Relaxed crystal structures

Ta4SiTe4 (Pbam), relaxed in r2SCAN:
{"group": "Pbam", "cell": {"a": 10.969, "b": 19.05, "c": 4.805}, "sites": [["Ta", "4g", 0.0994, 0.1057, 0], ["Ta", "4g", 0.8159, 0.0573, 0], ["Ta", "4h", 0.2006, 0.0342, 0.5], ["Ta", "4h", 0.9399, 0.1152, 0.5], ["Si", "4e", 0, 0, 0.25], ["Te", "4g", 0.3466, 0.0598, 0], ["Te", "4g", 0.8972, 0.1994, 0], ["Te", "4h", 0.1712, 0.1827, 0.5], ["Te", "4h", 0.6811, 0.0991, 0.5]]}

CsTa8Si2Te8 (P422), relaxed in r2SCAN:
{"group": "P422", "cell": {"a": 10.566, "c": 4.833}, "sites": [["Cs", "1c", 0.5, 0.5, 0], ["Ta", "8p", 0.0823, 0.1991, 0.2499], ["Si", "1a", 0, 0, 0], ["Si", "1b", 0, 0, 0.5], ["Te", "8p", 0.3466, 0.1443, 0.2506]]}

CsTa8Si2Te8 (C222), relaxed in r2SCAN:
{"group": "C222", "cell": {"a": 15.896, "b": 14.173, "c": 4.83}, "sites": [["Cs", "2b", 0, 0.5, 0], ["Ta", "8l", 0.1323, 0.0618, 0.2501], ["Ta", "8l", 0.9453, 0.1485, 0.2497], ["Si", "2a", 0, 0, 0], ["Si", "2d", 0, 0, 0.5], ["Te", "8l", 0.2304, 0.8936, 0.2499], ["Te", "8l", 0.0963, 0.259, 0.2523]]}

CsTa8B2Te8 (P422), relaxed in r2SCAN:
{"group": "P422", "cell": {"a": 10.44, "c": 4.735}, "sites": [["Cs", "1c", 0.5, 0.5, 0], ["Ta", "8p", 0.0782, 0.1898, 0.25], ["B", "1a", 0, 0, 0], ["B", "1b", 0, 0, 0.5], ["Te", "8p", 0.3467, 0.1438, 0.251]]}

KTa4BTe4 (Ima2), relaxed in r2SCAN:
{"group": "Ima2", "cell": {"a": 4.739, "b": 20.125, "c": 11.353}, "sites": [["K", "4b", 0.25, 0.1877, 0.5607], ["Ta", "4b", 0.25, 0.0975, 0.0725], ["Ta", "4b", 0.25, 0.0401, 0.8278], ["Ta", "4b", 0.25, 0.9024, 0.9286], ["Ta", "4b", 0.25, 0.9593, 0.1752], ["B", "4a", 0, 0, 0.0017], ["Te", "4b", 0.25, 0.0744, 0.3202], ["Te", "4b", 0.25, 0.1805, 0.8675], ["Te", "4b", 0.25, 0.9262, 0.6791], ["Te", "4b", 0.25, 0.8192, 0.1348]]}

InTa8B2Te8 (Cm), relaxed in r2SCAN:
{"group": "Cm", "cell": {"a": 22.692, "b": 4.725, "c": 10.593, "beta": 118.91}, "sites": [["In", "2a", 0.1955, 0, 0.6402], ["Ta", "2a", 0.0961, 0, 0.0094], ["Ta", "2a", 0.9026, 0, 0.9889], ["Ta", "2a", 0.0482, 0, 0.2279], ["Ta", "2a", 0.9502, 0, 0.7678], ["Ta", "2a", 0.5337, 0, 0.8434], ["Ta", "2a", 0.4661, 0, 0.1577], ["Ta", "2a", 0.6031, 0, 0.1719], ["Ta", "2a", 0.3981, 0, 0.8332], ["B", "4b", 0, 0.2535, 0], ["Te", "2a", 0.0609, 0, 0.7126], ["Te", "2a", 0.9386, 0, 0.2857], ["Te", "2a", 0.1884, 0, 0.3144], ["Te", "2a", 0.8104, 0, 0.6865], ["Te", "2a", 0.4107, 0, 0.5795], ["Te", "2a", 0.5881, 0, 0.4244], ["Te", "2a", 0.676, 0, 0.0163], ["Te", "2a", 0.323, 0, 0.985]]}

KTa8B2Te8 (Cm), relaxed in r2SCAN:
{"group": "Cm", "cell": {"a": 23.174, "b": 4.727, "c": 10.558, "beta": 117.51}, "sites": [["K", "2a", 0.195, 0, 0.6987], ["Ta", "2a", 0.0885, 0, -0.0119], ["Ta", "2a", 0.9106, 0, 1.0097], ["Ta", "2a", 0.0534, 0, 0.2247], ["Ta", "2a", 0.9454, 0, 0.7713], ["Ta", "2a", 0.5253, 0, 0.828], ["Ta", "2a", 0.4747, 0, 0.1739], ["Ta", "2a", 0.6032, 0, 0.1547], ["Ta", "2a", 0.3981, 0, 0.8475], ["B", "4b", 0, 0.2704, 0], ["Te", "2a", 0.044, 0, 0.6855], ["Te", "2a", 0.9534, 0, 0.3093], ["Te", "2a", 0.1861, 0, 0.2792], ["Te", "2a", 0.813, 0, 0.7161], ["Te", "2a", 0.402, 0, 0.583], ["Te", "2a", 0.5976, 0, 0.4192], ["Te", "2a", 0.6637, 0, -0.0275], ["Te", "2a", 0.3373, 0, 1.0294]]}

RbTa8B2Te8 (Cm), relaxed in r2SCAN:
{"group": "Cm", "cell": {"a": 23.763, "b": 4.73, "c": 10.562, "beta": 116.7}, "sites": [["Rb", "2a", 0.1966, 0, 0.7022], ["Ta", "2a", 0.0858, 0, 0.9857], ["Ta", "2a", 0.9133, 0, 0.0125], ["Ta", "2a", 0.0516, 0, 0.2226], ["Ta", "2a", 0.9473, 0, 0.7737], ["Ta", "2a", 0.5248, 0, 0.8276], ["Ta", "2a", 0.4753, 0, 0.1746], ["Ta", "2a", 0.5999, 0, 0.1513], ["Ta", "2a", 0.4013, 0, 0.8511], ["B", "4b", 0, 0.2712, 0], ["Te", "2a", 0.0428, 0, 0.6847], ["Te", "2a", 0.9548, 0, 0.3107], ["Te", "2a", 0.1801, 0, 0.2736], ["Te", "2a", 0.8191, 0, 0.7226], ["Te", "2a", 0.4056, 0, 0.5871], ["Te", "2a", 0.5941, 0, 0.4154], ["Te", "2a", 0.6588, 0, 0.9679], ["Te", "2a", 0.3423, 0, 0.0347]]}

CsTa8B2Te8 (P4/m), relaxed in r2SCAN:
{"group": "P4/m", "cell": {"a": 10.353, "c": 4.732}, "sites": [["Cs", "1d", 0.5, 0.5, 0.5], ["Ta", "4j", 0.0557, 0.2019, 0], ["Ta", "4k", 0.1774, 0.0985, 0.5], ["B", "2g", 0, 0, 0.2233], ["Te", "4j", 0.3304, 0.187, 0], ["Te", "4k", 0.1035, 0.364, 0.5]]}

CsTa8Si2Te8 (P4/m), relaxed in r2SCAN:
{"group": "P4/m", "cell": {"a": 10.52, "c": 4.828}, "sites": [["Cs", "1d", 0.5, 0.5, 0.5], ["Ta", "4j", 0.0637, 0.2072, 0], ["Ta", "4k", 0.1913, 0.1005, 0.5], ["Si", "2g", 0, 0, 0.2499], ["Te", "4j", 0.3341, 0.1774, 0], ["Te", "4k", 0.113, 0.3589, 0.5]]}

RbTa8B2Te8 (P4/m), relaxed in r2SCAN:
{"group": "P4/m", "cell": {"a": 10.32, "c": 4.731}, "sites": [["Rb", "1d", 0.5, 0.5, 0.5], ["Ta", "4j", 0.056, 0.2026, 0], ["Ta", "4k", 0.1778, 0.0985, 0.5], ["B", "2g", 0, 0, 0.2226], ["Te", "4j", 0.3316, 0.1876, 0], ["Te", "4k", 0.1046, 0.3649, 0.5]]}

RbTa8B2Te8 (Pmn21), relaxed in r2SCAN:
{"group": "Pmn2_1", "cell": {"a": 4.73, "b": 10.565, "c": 21.547}, "sites": [["Rb", "2a", 0, 0.2473, 0.1976], ["Ta", "2a", 0, 0.8488, 0.0847], ["Ta", "2a", 0, 0.6488, 0.9147], ["Ta", "2a", 0, 0.5764, 0.05], ["Ta", "2a", 0, 0.9227, 0.9491], ["Ta", "2a", 0, 0.0545, 0.5248], ["Ta", "2a", 0, 0.4511, 0.4751], ["Ta", "2a", 0, 0.3039, 0.5979], ["Ta", "2a", 0, 0.2006, 0.4031], ["B", "4b", 0.2698, 0.7482, 0], ["Te", "2a", 0, 0.107, 0.0441], ["Te", "2a", 0, 0.392, 0.954], ["Te", "2a", 0, 0.6549, 0.1766], ["Te", "2a", 0, 0.8441, 0.8226], ["Te", "2a", 0, 0.9324, 0.4079], ["Te", "2a", 0, 0.574, 0.592], ["Te", "2a", 0, 0.0623, 0.6568], ["Te", "2a", 0, 0.4419, 0.3438]]}
